Relaxed crystal structures

Co8Pd (I4/mmm), relaxed in r2SCAN:
{"group": "I4/mmm", "cell": {"a": 7.598, "c": 3.545}, "sites": [["Co", "8h", 0.3275, 0.3275, 0], ["Co", "8i", 0.3382, 0, 0], ["Pd", "2a", 0, 0, 0]]}
